Relaxed structures: amorphous SiO2/HfO2 with an oxide layer of 75% Na and 25% Ba

Each slab has the added oxide between SiO2 below and HfO2 above. Learned potentials melted, quenched and relaxed it. DFT then relaxed only its middle, for up to 12 steps.

A slab (Ba2Hf24Na6O101Si24), relaxed in r2SCAN:
157
Lattice="10.5 0 0 0 10.5 0 0 0 28" pbc="T T F"
O 9.969 1.146 5.147
O 10.209 9.089 5.06
O 5.078 9.391 5.125
O 7.659 10.104 5.05
O 5.818 1.536 5.165
O 4.571 6.675 5.241
O 2.568 8.235 5.26
O 1.618 2.688 5.41
Si 6.171 0 5.626
O 4.926 4.071 5.611
Si 9.177 10.267 5.58
O 2.42 5.132 5.651
Si 4.148 8.184 5.714
O 7.561 3.459 5.799
Si 1.2 8.951 5.774
O 1.77 10.483 5.786
Si 0.911 1.338 5.916
Si 6.017 2.934 6.004
Si 4.015 5.354 6.029
Si 1.333 4.062 6.245
O 10.188 4.301 6.252
Si 8.727 3.839 6.889
O 0.701 8.116 7.078
O 9.097 10.41 7.22
O 6.209 0.022 7.256
O 4.386 8.223 7.337
O 0.667 1.459 7.516
O 5.759 2.565 7.575
O 4.184 5.686 7.638
O 8.077 5.046 7.75
O 1.819 3.884 7.766
O 8.884 2.545 7.862
Si 9.695 1.157 8.106
Si 5.887 1.155 8.366
Si 4.749 7.035 8.397
O 6.361 6.863 8.607
Si 0.97 7.788 8.613
O 1.397 6.234 8.706
Na 7.637 9.121 8.819
Na 2.262 1.803 9.118
Si 7.353 5.64 9.089
O 2.135 8.8 9.121
O 4.525 0.863 9.163
Si 1.758 4.749 9.18
O 7.095 1.048 9.442
O 10.152 7.996 9.507
O 9.879 0.721 9.608
O 4.087 7.245 9.813
O 6.375 4.653 9.88
O 0.646 3.933 10.047
O 8.55 6.117 10.012
O 3.076 4.718 10.093
Si 3.054 8.35 10.396
Si 9.082 7.505 10.701
Si 4.232 0.591 10.808
O 7.979 8.59 10.905
O 4.001 9.495 10.968
Si 7.067 1.321 11.082
O 2.941 1.382 11.149
Si 9.909 0.612 11.253
O 7.259 2.865 11.427
Si 6.311 4.22 11.474
O 2.116 7.749 11.527
O 5.645 0.795 11.603
Si 0.637 3.523 11.65
O 4.795 3.62 11.665
Si 3.442 4.49 11.706
O 8.35 0.655 11.769
O 0.101 2.014 11.753
O 0.11 9.863 11.844
O 9.704 7.021 12.137
O 2.103 3.755 12.281
O 10.097 4.47 12.423
O 6.854 5.138 12.604
O 3.741 5.804 12.591
Na 1.865 0.28 12.731
Si 10.043 5.871 13.252
Hf 2.58 7.241 13.35
Na 8.29 3.36 13.407
Ba 9.078 9.095 13.833
O 0.961 6.366 13.852
O 2.844 8.966 14.199
O 9.043 5.774 14.491
Na 6.754 6.08 14.647
O 0.548 0.092 14.74
O 9.761 3.047 14.994
O 8.078 0.705 15.068
O 4.28 0.73 15.437
Hf 2.411 10.45 15.612
Hf 6.222 0.709 15.874
Hf 9.961 1.311 15.981
O 3.527 4.233 16.052
Hf 9.26 4.515 16.244
O 7.179 4.643 16.352
O 1.511 1.767 16.489
O 0.667 5.104 16.803
O 7.725 7.523 16.753
O 6.308 9.766 17.042
O 6.334 2.159 17.193
Hf 5.144 3.971 17.167
O 2.19 9.393 17.16
Hf 2.113 3.548 17.298
O 9.264 2.668 17.458
O 9.658 10.289 17.453
O 5.196 5.841 17.701
Hf 7.141 6.106 18.082
Hf 7.986 9.045 18.09
O 9.017 5.278 18.211
O 3.796 3 18.254
O 9.697 7.93 18.582
Hf 0.731 9.4 18.614
Hf 7.786 2.397 18.722
Hf 0.312 6.038 18.715
Ba 4.219 0.508 18.904
O 6.788 4.071 19.099
O 1.54 4.417 19.099
O 7.307 0.542 19.17
Na 3.879 6.663 19.199
O 1.663 7.573 19.156
O 6.929 7.749 19.215
O 1.627 0.516 19.254
O 0.209 2.398 20.832
O 5.459 2.401 20.836
O 0.214 5.901 20.834
O 5.462 5.899 20.835
O 0.212 9.403 20.835
O 5.462 9.402 20.836
O 2.737 2.401 21.034
O 7.988 2.399 21.031
O 2.741 5.899 21.032
O 7.99 5.9 21.029
O 2.74 9.401 21.032
O 7.989 9.4 21.038
Hf 1.626 0.649 21.317
Hf 6.877 0.65 21.321
Hf 1.627 4.15 21.319
Hf 6.876 4.15 21.318
Hf 1.629 7.65 21.318
Hf 6.878 7.649 21.32
Hf 4.212 2.399 22.423
Hf 9.463 2.398 22.419
Hf 4.214 5.898 22.422
Hf 9.463 5.899 22.42
Hf 4.214 9.4 22.421
Hf 9.466 9.399 22.423
O 0.262 0.651 22.791
O 3.069 0.65 22.845
O 5.51 0.651 22.794
O 8.32 0.652 22.847
O 0.259 4.149 22.789
O 5.51 4.149 22.792
O 8.318 4.15 22.842
O 3.067 4.15 22.847
O 5.511 7.648 22.792
O 8.32 7.647 22.846
O 0.261 7.651 22.791
O 3.07 7.651 22.844

A slab (Ba2Hf24Na6O101Si24), relaxed in r2SCAN:
157
Lattice="10.5 0 0 0 10.5 0 0 0 29" pbc="T T F"
O 7.376 3.233 5.199
O 6.539 0.26 5.608
Si 7.037 1.801 5.985
O 9.09 5.178 6.1
Si 7.638 4.477 6.24
O 6.461 5.6 6.154
O 8.537 1.467 6.512
O 4.227 7.091 6.613
O 10.352 9.984 6.569
O 5.668 2.308 6.724
O 6.605 8.215 6.672
O 0.634 2.072 6.793
O 10.481 7.232 6.828
Si 6.073 9.755 6.824
Si 5.798 6.813 6.983
O 4.453 9.65 6.961
Si 9.944 0.983 7.099
O 2.06 8.692 7.095
O 3.15 3.108 7.19
O 0.946 4.693 7.201
Si 10.15 5.696 7.225
Si 0.469 8.68 7.345
Si 3.575 8.362 7.431
Si 1.544 3.213 7.531
O 7.687 3.846 7.738
Si 4.573 2.698 7.85
O 6.627 10.364 8.24
O 5.784 6.479 8.59
O 9.738 0.863 8.7
O 9.519 5.755 8.718
O 4.537 1.378 8.806
O 5.279 3.87 8.765
O 0.088 8.867 8.927
O 3.736 7.984 9.02
O 1.504 2.949 9.118
Si 6.876 3.673 9.123
O 8.009 7.625 9.18
Si 5.978 0.838 9.372
Si 9.589 7.411 9.394
O 2.95 5.282 9.498
O 7.085 2.106 9.614
Si 6.892 6.58 9.783
O 7.241 4.947 10.109
Si 3.204 6.814 10.07
Si 9.193 0.879 10.177
Si 2.087 4.057 10.217
O 1.788 7.285 10.695
O 5.713 0.181 10.781
O 8.666 10.096 10.821
O 9.829 7.047 10.948
O 9.69 2.146 10.988
O 0.891 4.846 10.967
O 6.583 7.267 11.205
O 2.969 3.192 11.259
O 4.176 6.661 11.34
Si 0.731 6.361 11.561
Si 5.178 0.094 12.325
Si 5.303 7.408 12.262
O 3.813 0.99 12.481
O 4.882 8.983 12.514
O 1.235 1.616 12.595
Si 10.178 2.228 12.589
Si 2.77 2.263 12.621
Na 8.079 4.718 12.573
Ba 9.479 8.908 13
O 10.041 3.707 13.091
O 0.642 6.542 13.113
O 6.305 0.509 13.371
O 9.313 1.141 13.431
O 5.608 6.689 13.623
Na 4.845 4.484 13.724
O 2.908 3.163 13.924
O 6.833 3.418 13.907
Hf 7.528 1.775 14.482
Na 0.883 0.767 14.849
Na 5.811 8.691 14.938
Ba 0.867 4.688 15.015
O 0.694 9.083 15.071
O 8.033 9.088 15.064
O 9.037 2.937 15.679
O 6.513 1.553 16.185
Na 7.045 3.931 16.348
Si 1.197 8.225 16.331
O 2.42 7.186 16.417
O 9.81 0.619 16.475
O 10.281 7.349 16.602
Hf 9.11 9.218 16.57
Si 9.589 2.15 16.994
O 0.493 2.802 17.527
O 1.182 9.297 17.595
O 8.039 7.6 17.942
O 7.88 10.067 17.937
Na 2.67 0.994 17.955
O 4.703 5.095 18.021
O 4.751 10.495 18.04
Hf 6.485 1.024 18.109
O 8.358 2.234 18.087
O 8.044 5.053 18.081
O 1.108 5.418 18.11
O 4.775 7.638 18.066
Hf 9.712 6.299 18.346
Hf 3.043 6.412 18.271
Hf 6.375 6.473 18.604
O 2.869 2.792 19.219
O 6.165 2.687 19.265
Hf 1.057 3.729 19.455
O 2.706 7.906 19.503
O 10.009 7.864 19.521
Hf 4.58 9.172 19.521
Hf 8.225 3.619 19.64
Hf 4.509 3.825 19.638
Hf 8.144 9.05 19.669
Hf 1.092 9.264 19.658
O 9.958 2.733 19.999
O 2.933 5.23 20.039
O 9.774 5.181 20.034
O 6.408 7.896 19.967
O 2.813 10.368 20.043
O 6.444 10.426 20.046
O 6.345 5.142 20.113
O 9.853 10.3 20.072
O 1.115 3.994 21.723
O 4.609 3.994 21.722
O 8.112 3.999 21.717
O 1.11 9.245 21.72
O 4.618 9.246 21.718
O 8.109 9.247 21.72
O 1.111 1.27 21.92
O 4.615 1.27 21.913
O 8.113 1.275 21.904
O 1.115 6.519 21.915
O 4.612 6.522 21.911
O 8.112 6.522 21.913
Hf 2.862 0.157 22.203
Hf 6.365 0.154 22.202
Hf 9.86 0.157 22.204
Hf 2.863 5.405 22.207
Hf 6.361 5.406 22.203
Hf 9.862 5.408 22.203
Hf 1.112 2.743 23.307
Hf 4.614 2.739 23.305
Hf 8.112 2.741 23.299
Hf 1.113 7.991 23.303
Hf 4.614 7.991 23.303
Hf 8.111 7.992 23.304
O 2.864 1.592 23.73
O 6.367 1.59 23.727
O 9.858 1.593 23.73
O 2.862 4.033 23.681
O 6.361 4.032 23.673
O 9.861 4.035 23.674
O 2.864 6.843 23.731
O 6.361 6.841 23.73
O 9.862 6.843 23.729
O 2.863 9.284 23.672
O 6.362 9.283 23.678
O 9.857 9.284 23.675

A slab (Ba2Hf24Na6O101Si24), relaxed in r2SCAN:
157
Lattice="10.5 0 0 0 10.5 0 0 0 28" pbc="T T F"
O 6.931 1.698 5.031
O 6.355 4.455 5.26
O 7.755 9.486 5.255
O 8.863 3.273 5.38
O 6.727 7.056 5.53
O 9.401 7.14 5.618
Si 7.271 3.165 5.675
Si 6.895 0.259 5.832
O 5.298 10.439 5.835
O 0.881 2.665 5.868
O 4.234 6.1 5.945
Si 8.002 7.991 5.917
Si 5.842 5.8 6.076
O 1.516 6.285 6.083
O 3.029 1.208 6.452
Si 10.006 3.238 6.517
O 3.01 3.944 6.475
Si 10.464 6.344 6.624
Si 2.876 5.554 6.668
Si 2.219 2.569 6.787
Si 4.367 0.51 7.038
O 10.113 4.796 6.963
O 7.133 3.147 7.287
O 7.339 0.576 7.391
O 8.03 8.326 7.501
O 6.109 5.636 7.663
O 9.803 2.257 7.835
O 5.075 1.674 7.941
O 10.271 7.116 8.048
O 4.183 9.731 8
Si 6.678 1.872 8.158
O 2.779 5.827 8.268
O 1.797 2.549 8.366
Si 8.895 7.682 8.706
Si 6.442 6.444 9.041
O 5.927 7.971 8.965
Si 0.325 2.444 9.081
O 8.046 6.436 9.277
Si 4.637 8.899 9.36
O 7.073 1.771 9.7
Si 2.803 6.305 9.782
O 3.579 7.714 9.775
O 9.133 8.79 9.848
O 0.402 1.149 10.02
O 10.391 3.715 10.012
Na 3.775 1.355 10.241
O 5.859 5.768 10.377
O 3.432 5.014 10.554
O 1.46 6.554 10.628
O 4.854 9.879 10.574
O 5.327 3.21 10.832
Si 6.785 2.471 11.171
O 7.98 3.587 11.223
Si 4.894 4.732 11.161
Si 9.57 3.694 11.436
Si 9.296 8.93 11.449
Si 0.294 1.015 11.646
O 9.591 10.458 11.885
O 0.035 8.118 11.972
Si 1.42 7.344 12.061
O 1.791 0.764 12.181
O 10.207 2.421 12.244
O 7.976 8.353 12.207
Na 6.31 10.015 12.246
Na 4.777 7.563 12.28
O 9.759 4.946 12.415
O 2.659 8.279 12.362
O 6.659 1.619 12.473
O 4.852 5.044 12.711
O 1.23 6.334 13.333
Hf 2.773 10.031 13.541
Si 10.282 5.696 13.758
O 6.51 6.822 13.84
Si 7.859 7.715 13.752
Na 2.324 2.988 13.95
O 4.685 9.408 13.86
O 9.219 6.892 14.095
O 1.216 9.509 14.579
Na 5.588 1.298 14.664
Na 8.921 3.029 14.736
Hf 5.32 5.164 14.667
O 7.472 8.948 14.706
O 3.007 0.968 14.929
O 4.393 3.426 15.064
O 0.066 4.857 15.067
O 0.524 2.314 15.265
O 4.312 6.724 15.423
Hf 5.61 8.421 15.397
O 6.972 4.392 15.486
Hf 1.147 0.533 15.966
Ba 0.964 7.395 16.235
Hf 0.763 3.644 16.798
O 2.61 4.36 16.826
O 5.457 9.826 16.751
Hf 3.884 2.757 16.933
O 9.83 0.254 16.991
O 6.022 1.926 16.998
O 6.295 7.251 16.97
O 9.007 7.844 17.077
O 9.127 3.272 17.15
O 2.04 9.675 17.232
Hf 6.91 3.661 17.342
O 1.933 1.885 17.398
O 0.283 5.458 17.784
Si 7.669 7.218 17.761
O 5.047 4.161 17.908
O 7.781 5.628 18.157
Ba 3.955 6.37 18.192
Hf 5.692 0.146 18.501
Hf 9.492 9.267 18.544
O 4.068 1.377 18.583
Hf 9.351 1.631 18.563
O 7.813 0.293 18.777
Hf 2.421 0.098 18.915
Hf 9.435 4.823 18.956
O 0.25 3.183 19.078
O 0.494 8.196 19.136
O 7.667 8.18 19.094
O 0.354 0.33 19.222
O 7.857 3.156 19.172
O 4.122 9.325 19.163
O 2.339 1.574 20.747
O 5.841 1.574 20.747
O 9.337 1.568 20.744
O 2.333 6.822 20.745
O 5.84 6.825 20.742
O 9.342 6.818 20.743
O 2.34 4.099 20.936
O 5.839 4.1 20.933
O 9.339 4.094 20.939
O 2.339 9.349 20.937
O 9.34 9.345 20.936
O 5.838 9.351 20.934
Hf 0.589 2.98 21.228
Hf 4.089 2.983 21.228
Hf 7.588 2.981 21.229
Hf 0.588 8.229 21.229
Hf 4.087 8.235 21.226
Hf 7.588 8.232 21.224
Hf 2.339 0.316 22.329
Hf 5.84 0.317 22.328
Hf 9.339 0.314 22.328
Hf 2.338 5.566 22.327
Hf 5.839 5.567 22.324
Hf 9.339 5.566 22.328
O 0.587 1.606 22.699
O 4.089 1.608 22.699
O 7.589 1.608 22.703
O 0.586 6.856 22.704
O 4.087 6.858 22.695
O 7.588 6.859 22.695
O 0.59 4.415 22.754
O 4.089 4.417 22.754
O 7.586 4.418 22.754
O 0.589 9.665 22.755
O 4.09 9.666 22.755
O 7.588 9.666 22.751

A slab (Ba2Hf24Na6O101Si24), relaxed in r2SCAN:
157
Lattice="10.5 0 0 0 10.5 0 0 0 29" pbc="T T F"
O 0.493 5.216 5.343
O 2.573 7.153 5.531
O 10.473 7.84 5.786
O 10.097 2.412 5.946
Si 1.056 6.641 5.968
O 5.292 7.533 6.05
O 3.752 9.564 6.083
O 7.954 8.522 6.196
Si 0.107 3.94 6.335
O 7.368 5.939 6.411
Si 3.743 7.962 6.383
O 5.491 1.182 6.549
Si 6.806 7.455 6.666
Si 9.496 8.738 6.738
O 10.063 10.273 6.673
O 2.925 1.389 6.822
Si 4.159 0.345 6.975
O 1.523 3.655 7.039
O 8.011 1.134 7.083
Si 9.605 1.288 7.055
O 6.892 3.44 7.203
O 9.396 4.462 7.273
Si 7.82 4.749 7.436
Si 6.64 1.864 7.48
O 1.114 6.364 7.56
Si 2.595 2.684 7.712
O 3.295 7.754 7.947
O 3.906 3.559 8.032
O 6.683 7.696 8.278
O 9.544 8.254 8.299
O 10.08 1.79 8.549
O 5.128 5.672 8.5
O 4.412 10.347 8.511
Si 2.109 6.927 8.692
O 6.284 1.548 9.046
O 7.615 5.301 8.954
O 2.072 2.208 9.149
Si 4.027 4.717 9.153
Si 6.416 6.373 9.162
O 2.726 5.629 9.437
Si 5.571 0.223 9.611
O 1.206 7.76 9.728
Si 0.573 2.121 9.781
Si 10.082 7.965 9.81
O 6.689 9.578 9.937
O 9.285 6.696 10.385
O 0.207 3.48 10.587
O 4.435 4.108 10.601
O 0.421 0.903 10.804
O 6.602 6.534 10.775
O 9.851 9.092 10.922
O 5.385 0.536 11.227
Si 8.112 6.048 11.301
O 8.371 4.438 11.376
O 8.243 0.53 11.491
Si 6.847 10.129 11.515
Si 9.798 0.042 11.598
Si 9.836 3.947 11.885
Si 4.126 4.125 12.194
O 0.008 5.255 12.628
O 6.705 9.153 12.705
O 3.422 2.901 12.844
O 8.198 6.552 12.838
Na 5.552 7.304 12.758
Na 3.877 0.615 13.004
O 9.754 2.736 12.957
O 4.521 5.369 13.028
O 10.296 0.162 13.152
Si 9.614 6.263 13.685
Si 9.778 1.468 14.013
O 6.822 3.19 14.117
O 10.189 7.628 14.176
O 8.255 0.955 14.378
Na 7.921 8.909 14.53
Na 0.92 4.156 14.559
O 5.437 0.965 14.711
Si 6.852 1.714 14.797
O 3.455 9.05 14.792
O 9.334 5.172 14.853
O 0.201 1.922 15.24
Ba 4.239 3.61 15.524
Hf 7.791 4.233 15.651
Na 4.666 7.121 15.699
O 2.317 5.207 16.015
O 6.483 5.543 15.998
Ba 1.167 8.73 15.982
O 6.092 9.028 16.044
Hf 4.353 10.181 16.053
O 2.868 1.173 16.243
O 7.17 2.202 16.325
Hf 1.26 1.956 17.143
O 0.19 3.691 17.538
O 8.185 4.198 17.594
O 0.345 0.35 17.689
O 0.381 6.917 17.674
O 5.415 0.398 17.756
Hf 1.502 5.246 17.779
O 5.433 7.132 17.81
O 3.433 8.863 17.834
O 5.575 3.802 17.891
Hf 6.551 9.033 17.971
O 7.99 7.55 18.122
O 2.685 3.169 18.203
Hf 6.799 5.658 18.239
Hf 6.615 1.894 18.302
O 7.927 10.471 18.296
O 3.063 5.741 18.957
Hf 4.097 7.515 19.182
Na 3.747 0.329 19.297
Hf 9.609 0.413 19.31
Hf 9.434 3.808 19.275
Hf 4.178 3.909 19.343
Hf 9.63 7.139 19.256
O 8.233 2.161 19.437
O 8.276 5.534 19.637
O 0.247 2.094 19.749
O 0.306 5.407 19.746
O 5.268 2.18 19.801
O 5.459 5.55 19.811
O 5.517 8.904 19.759
O 10.325 9.023 19.753
O 4.215 0.305 21.435
O 9.466 0.302 21.431
O 4.215 3.809 21.437
O 9.467 3.804 21.427
O 4.214 7.305 21.438
O 9.464 7.303 21.428
O 1.495 0.302 21.634
O 6.745 0.301 21.621
O 1.496 3.8 21.631
O 6.745 3.801 21.622
O 1.495 7.303 21.633
O 6.742 7.299 21.629
Hf 0.382 2.051 21.916
Hf 5.63 2.051 21.912
Hf 5.628 5.549 21.92
Hf 0.383 5.551 21.913
Hf 0.381 9.051 21.916
Hf 5.63 9.051 21.915
Hf 2.969 0.301 23.023
Hf 8.216 0.299 23.013
Hf 2.968 3.801 23.023
Hf 8.218 3.799 23.012
Hf 2.968 7.302 23.024
Hf 8.219 7.298 23.014
O 7.072 2.049 23.436
O 1.823 2.052 23.448
O 4.265 2.055 23.389
O 9.513 2.054 23.387
O 7.073 5.547 23.442
O 9.514 5.549 23.384
O 1.822 5.552 23.444
O 4.265 5.552 23.399
O 9.514 9.048 23.387
O 1.824 9.052 23.447
O 4.267 9.054 23.393
O 7.073 9.052 23.437

A slab (Ba2Hf24Na6O101Si24), relaxed in r2SCAN:
157
Lattice="10.5 0 0 0 10.5 0 0 0 29" pbc="T T F"
O 1.396 0.926 5.425
O 4.021 1.155 5.467
O 2.792 8.955 5.472
O 6.609 2.054 5.62
O 0.823 3.657 5.73
Si 2.76 0.124 5.885
O 9.337 1.757 5.872
O 4.261 6.503 5.922
O 4.731 3.863 5.995
Si 0.438 2.083 6.115
Si 5.057 2.26 6.153
O 1.676 6.366 6.319
Si 2.963 7.455 6.303
O 9.622 5.495 6.532
Si 7.914 2.068 6.625
Si 0.707 5.04 6.669
Si 5.08 5.308 6.72
O 6.716 5.609 6.733
O 8.079 3.522 7.33
Si 8.201 5.135 7.302
O 2.84 0.066 7.504
O 0.707 1.94 7.697
O 7.493 1.018 7.816
O 5.08 1.998 7.766
O 3.342 8.028 7.78
O 5.368 9.921 8.079
O 1.086 4.467 8.181
O 4.499 5.243 8.249
Ba 7.909 8.608 8.291
Si 3.788 9.513 8.273
Si 6.01 0.874 8.495
O 8.447 5.785 8.759
Si 0.792 3.009 8.9
O 6.376 3.679 9.613
Si 5.193 4.84 9.667
O 2.128 2.744 9.768
O 10.042 3.083 9.85
O 9.476 9.353 9.826
O 3.453 9.657 9.787
O 6.127 6.155 10.031
O 5.975 0.991 10.084
Na 1.317 10.079 10.16
Si 7.732 5.921 10.283
O 4.017 4.373 10.64
O 8.421 7.246 10.777
Si 7.201 3.29 11.031
O 8.252 2.092 11.145
Si 2.983 3.169 11.084
Si 9.123 8.673 11.233
Si 9.876 2.306 11.332
O 7.935 4.716 11.315
O 0.244 1.018 11.493
O 3.769 1.791 11.478
Si 5.333 1.426 11.561
O 7.818 9.356 11.931
O 6.015 2.842 12.015
O 5.136 8.393 12.026
O 10.447 8.367 12.1
O 2.148 3.68 12.334
O 10.085 3.419 12.494
O 0.667 5.831 12.54
O 5.778 0.326 12.614
O 2.466 7.793 12.567
Si 6.357 9.309 12.649
Si 0.913 7.356 13.004
Si 0.825 4.291 13.134
Si 3.952 8.016 13.136
Na 1.303 0.166 13.255
O 4.702 6.916 14.126
O 6.621 8.823 14.173
O 4.062 9.184 14.322
O 0.631 7.599 14.53
O 0.858 4.194 14.7
Si 5.302 8.21 15.018
O 0.682 10.204 15.272
Na 9.171 4.452 15.687
Si 0.594 8.702 15.871
Na 0.662 1.862 15.994
Ba 7.964 0.203 16.146
Na 1.691 5.678 16.528
O 5.602 8.257 16.52
O 9.64 8.362 16.532
O 9.156 2.456 16.591
O 1.973 8.236 16.61
Na 3.512 10.234 16.55
O 6.147 1.755 16.835
O 0.684 1.548 18.347
O 3.759 1.451 18.3
O 3.906 3.99 18.334
O 0.634 4.077 18.302
O 0.503 6.746 18.333
O 3.978 6.757 18.334
O 7.498 6.752 18.297
O 7.502 9.335 18.343
Hf 5.604 2.691 18.394
O 7.491 3.799 18.443
Hf 9.419 2.842 18.482
O 3.984 9.263 18.475
Hf 5.721 7.907 18.639
Hf 9.266 7.942 18.607
O 0.504 9.284 18.554
Hf 2.247 7.984 18.717
Hf 2.269 2.705 18.912
O 9.016 1.189 19.585
O 5.873 1.215 19.772
Hf 3.985 0.128 19.92
Hf 0.476 0.154 19.919
Hf 7.479 5.302 19.867
Hf 0.484 5.419 19.922
Hf 4.026 5.369 19.894
Hf 7.462 10.456 19.995
O 5.763 6.493 20.112
O 9.228 6.494 20.105
O 2.246 6.509 20.163
O 2.248 1.278 20.337
O 5.695 3.989 20.341
O 9.327 3.979 20.326
O 2.249 4.012 20.423
O 5.745 9.192 20.363
O 9.214 9.226 20.38
O 2.262 9.271 20.379
O 0.496 5.136 22.043
O 4 5.134 22.044
O 7.494 5.136 22.044
O 0.492 10.385 22.043
O 4.002 10.385 22.045
O 7.492 10.386 22.046
O 0.496 2.605 22.232
O 3.998 2.604 22.234
O 7.5 2.606 22.236
O 0.492 7.857 22.246
O 3.996 7.856 22.243
O 7.49 7.855 22.245
Hf 2.248 3.719 22.521
Hf 5.748 3.722 22.521
Hf 9.248 3.72 22.522
Hf 2.244 8.967 22.527
Hf 5.744 8.972 22.532
Hf 9.241 8.969 22.529
Hf 0.494 1.133 23.626
Hf 3.996 1.133 23.628
Hf 7.496 1.134 23.63
Hf 0.493 6.379 23.633
Hf 3.994 6.38 23.632
Hf 7.491 6.38 23.634
O 2.245 2.275 24.046
O 5.747 2.28 24.047
O 2.244 5.08 23.999
O 5.745 5.082 24.003
O 9.245 5.082 24.001
O 2.244 10.334 23.999
O 5.745 10.337 24.009
O 9.241 10.334 24.002
O 9.249 2.278 24.052
O 2.244 7.523 24.055
O 5.741 7.527 24.061
O 9.24 7.524 24.057

A slab (Ba2Hf24Na6O101Si24), relaxed in r2SCAN:
157
Lattice="10.5 0 0 0 10.5 0 0 0 29" pbc="T T F"
O 1.267 0.123 5.451
O 6.557 0.323 5.645
O 2.345 2.781 5.623
O 0.49 7.967 5.556
O 9.202 10.196 5.692
O 3.813 0.568 5.763
O 9.549 5.747 5.944
Si 0.176 9.542 6.023
Si 2.338 1.19 6.08
O 1.743 5.409 6.108
O 5.148 8.707 6.052
O 7.135 4.186 6.269
O 4.388 4.452 6.336
Si 0.481 6.482 6.341
Si 5.132 10.328 6.308
O 7.004 6.656 6.365
Si 2.765 4.144 6.478
Si 8.097 5.47 6.645
Si 7.849 10.387 6.576
Si 6.256 7.944 6.983
Si 5.749 4.013 7.16
O 7.51 8.94 7.247
O 0.181 9.492 7.637
O 1.971 1.234 7.664
O 5.652 2.505 7.714
O 7.8 0.941 7.838
O 5.297 0.058 7.934
O 0.517 6.892 7.915
O 2.685 3.723 8.048
O 8.501 5.274 8.22
O 5.387 7.601 8.314
Si 6.307 1.23 8.485
O 5.978 4.854 8.55
Si 0.326 8.301 8.706
Si 2.272 2.344 8.794
Si 7.368 5.106 9.372
O 0.903 2.658 9.522
Na 9.574 1.527 9.552
O 1.628 8.425 9.686
O 9.521 8.375 9.678
O 3.42 1.868 9.82
Na 0.668 4.859 9.911
Si 5.779 7.439 9.865
O 6.403 1.372 10.078
O 7.097 6.492 10.124
O 7.96 3.935 10.302
O 6.247 8.893 10.399
O 4.571 6.827 10.71
Si 3.055 1.363 11.324
Si 9.561 8.06 11.301
Si 1.865 8.879 11.264
O 2.527 10.342 11.258
O 9.857 6.465 11.373
Si 6.079 1.395 11.722
O 9.57 2.459 11.763
Si 8.253 3.428 11.844
O 0.34 8.91 11.872
O 4.504 1.47 12.048
Si 6.669 8.998 11.974
O 1.914 2.196 12.085
O 2.813 7.934 12.148
O 8.212 8.459 12.095
O 6.717 0.058 12.339
O 6.898 2.676 12.278
O 0.605 4.459 12.304
Si 4.26 7.13 12.315
Si 0.496 2.831 12.627
O 8.543 4.694 12.802
Si 9.964 5.579 12.789
O 5.521 8.169 12.767
O 4.183 5.889 13.252
O 10.355 6.433 14.02
O 0.338 2.506 14.136
O 5.96 1.607 14.849
Na 1.793 1.052 14.909
Ba 2.12 5.221 14.945
Ba 6.161 4.785 15.059
Na 9.17 8.27 15.263
O 7.614 6.672 15.69
O 8.275 0.138 15.789
Si 7.207 1.353 15.899
O 3.116 2.807 15.851
O 3.404 10.312 15.922
Na 4.912 8.457 15.979
Na 9.907 1.926 16.085
O 7.81 2.861 16.156
Hf 4.474 1.382 16.316
O 3.622 6.642 16.303
O 6.292 0.854 17.209
O 1.059 1.063 17.505
O 6.619 4.93 17.606
Hf 7.723 6.736 17.612
O 1.362 8.392 17.621
O 6.514 8.431 17.614
O 0.082 3.293 17.712
O 1.762 5.087 17.704
Hf 2.301 3.013 17.814
O 9.096 8.272 17.925
Hf 2.48 10.157 17.899
Hf 2.776 6.85 18.029
O 3.61 1.325 18.124
O 8.653 1.482 18.18
Hf 8.168 3.479 18.242
Hf 7.884 10.078 18.166
O 4.037 3.885 18.339
O 9.124 5.421 18.347
O 3.867 8.787 18.349
Hf 10.389 1.533 19.294
Hf 0.281 4.751 19.252
Hf 5.426 4.803 19.283
Hf 0.145 8.519 19.291
O 4.226 6.512 19.365
Hf 5.484 8.264 19.371
O 9.47 10.153 19.524
O 1.568 3.03 19.746
O 6.788 3.326 19.677
O 1.172 6.681 19.691
O 6.777 6.655 19.659
O 6.71 9.898 19.742
O 1.517 10.059 19.716
O 9.433 3.248 19.871
O 0.295 1.365 21.412
O 5.541 1.37 21.417
O 0.287 4.869 21.416
O 5.539 4.864 21.402
O 0.288 8.359 21.418
O 5.542 8.36 21.411
O 2.819 1.363 21.611
O 8.068 1.367 21.606
O 2.813 4.864 21.604
O 8.066 4.867 21.615
O 2.816 8.362 21.605
O 8.067 8.368 21.619
Hf 1.703 3.114 21.895
Hf 6.952 3.117 21.896
Hf 1.698 6.614 21.899
Hf 6.954 6.616 21.896
Hf 1.704 10.113 21.897
Hf 6.955 10.117 21.901
Hf 4.287 1.364 23
Hf 9.539 1.366 22.995
Hf 4.289 4.863 22.987
Hf 9.537 4.865 23.003
Hf 4.287 8.361 22.993
Hf 9.539 8.365 23.005
O 0.332 3.117 23.368
O 3.141 3.115 23.421
O 5.581 3.12 23.368
O 8.39 3.114 23.425
O 0.331 6.616 23.378
O 3.14 6.614 23.42
O 5.58 6.61 23.364
O 8.389 6.617 23.43
O 0.332 10.116 23.368
O 3.141 10.112 23.424
O 5.581 10.113 23.369
O 8.392 10.122 23.429
